Relaxed structures: I41/a SrMoO4(001) on I41/a CaMoO4(001)

1 cell of SrMoO4(001) on 1 of CaMoO4(001), with [100] along [100]; the film is strained by −3.4% and −3.4% in the plane and +3.1% along its normal. The learned potential PET-MAD placed the film on the substrate, for up to three pairs of terminations. DFT then relaxed up to 6 Å on each side of the interface, with the rest of the substrate held and the rest of the film rigid, and the same atoms of each slab alone.

The interface (7 Ca, 14 Mo, 56 O and 7 Sr atoms), relaxed in r2SCAN+rVV10:
84
Lattice="5.2092 0 0 0 5.2092 0 0 0 53.76" pbc="T T F"
O 4.327 1.164 6.755
O 0.876 4.057 6.753
Mo 5.205 0.004 7.728
Ca 2.602 2.605 7.782
O 1.283 0.893 8.632
O 3.923 4.317 8.631
O 3.955 1.758 9.567
O 1.255 3.451 9.57
Ca 2.603 0 10.505
Mo 0 2.604 10.51
O 0.802 1.357 11.482
O 4.406 3.852 11.481
O 3.404 1.343 12.391
O 1.805 3.866 12.391
Ca 0 0 13.359
Mo 2.605 2.605 13.359
O 1.343 1.805 14.327
O 3.866 3.404 14.327
O 3.866 0.799 15.217
O 1.343 4.41 15.217
Mo 2.605 0 16.185
Ca 0 2.605 16.185
O 1.805 1.262 17.153
O 3.404 3.947 17.153
O 4.41 1.262 18.043
O 0.799 3.947 18.043
Mo 0 0 19.011
Ca 2.605 2.605 19.011
O 1.262 0.799 19.979
O 3.947 4.41 19.979
O 3.953 1.806 20.878
O 1.256 3.402 20.878
Mo 0 2.603 21.849
Ca 2.605 5.208 21.843
O 0.81 1.349 22.814
O 4.399 3.857 22.815
O 3.421 1.325 23.695
O 1.788 3.878 23.695
Mo 2.604 2.601 24.631
Ca 0 5.206 24.687
O 1.373 1.808 25.624
O 3.834 3.392 25.625
O 3.901 0.729 26.601
O 1.307 4.47 26.602
Sr 0 2.599 27.644
Mo 2.605 5.203 27.566
O 1.902 1.25 28.587
O 3.309 3.948 28.587
O 4.496 1.26 29.716
O 0.718 3.939 29.713
Sr 2.605 2.597 30.683
Mo 0.001 5.202 30.718
O 1.276 0.731 31.697
O 3.934 4.462 31.694
O 1.24 3.358 32.746
O 3.969 1.836 32.751
Mo 0.003 2.595 33.755
Sr 2.608 5.198 33.754
O 0.768 1.356 34.76
O 4.452 3.837 34.758
O 3.373 1.357 35.813
O 1.847 3.836 35.812
Mo 2.607 2.595 36.818
Sr 0.003 5.2 36.82
O 1.366 1.835 37.824
O 3.843 3.359 37.828
O 3.845 0.753 38.875
O 1.365 4.44 38.879
Sr 0.003 2.594 39.882
Mo 2.608 5.199 39.883
O 1.847 1.232 40.887
O 3.372 3.96 40.889
O 4.474 1.251 41.959
O 0.746 3.941 41.958
Sr 2.608 2.593 42.956
Mo 0.003 5.199 42.953
O 1.26 0.741 43.945
O 3.953 4.446 43.942
O 3.929 1.803 45.021
O 1.288 3.382 45.025
Mo 0.004 2.59 45.977
Sr 2.61 5.196 45.992
O 0.785 1.381 46.978
O 4.428 3.791 46.981

The strained slab of I41/a SrMoO4(001) alone (7 Mo, 28 O and 7 Sr atoms), relaxed in r2SCAN+rVV10:
42
Lattice="5.2092 0 0 0 5.2092 0 0 0 33.6" pbc="T T F"
O 3.791 0.775 6.659
O 1.405 4.419 6.662
Sr 0.002 2.59 7.63
Mo 2.603 5.197 7.675
O 1.802 1.269 8.629
O 3.408 3.911 8.618
O 4.449 1.242 9.67
O 0.762 3.941 9.671
Sr 2.608 2.593 10.673
Mo 0.003 5.197 10.661
O 1.255 0.731 11.663
O 3.958 4.456 11.661
O 3.971 1.833 12.733
O 1.242 3.355 12.729
Mo 0.005 2.592 13.737
Sr 2.61 5.195 13.736
O 0.77 1.353 14.743
O 4.454 3.834 14.741
O 3.375 1.354 15.796
O 1.85 3.833 15.795
Mo 2.61 2.592 16.801
Sr 0.006 5.197 16.802
O 1.368 1.832 17.806
O 3.845 3.356 17.811
O 3.847 0.75 18.857
O 1.367 4.437 18.862
Sr 0.005 2.591 19.865
Mo 2.61 5.196 19.866
O 1.849 1.229 20.87
O 3.374 3.957 20.872
O 4.477 1.248 21.941
O 0.749 3.938 21.941
Sr 2.61 2.59 22.938
Mo 0.005 5.196 22.935
O 1.262 0.738 23.927
O 3.956 4.443 23.925
O 3.932 1.8 25.004
O 1.29 3.379 25.008
Mo 0.006 2.587 25.959
Sr 2.612 5.193 25.975
O 0.787 1.378 26.961
O 4.43 3.788 26.963
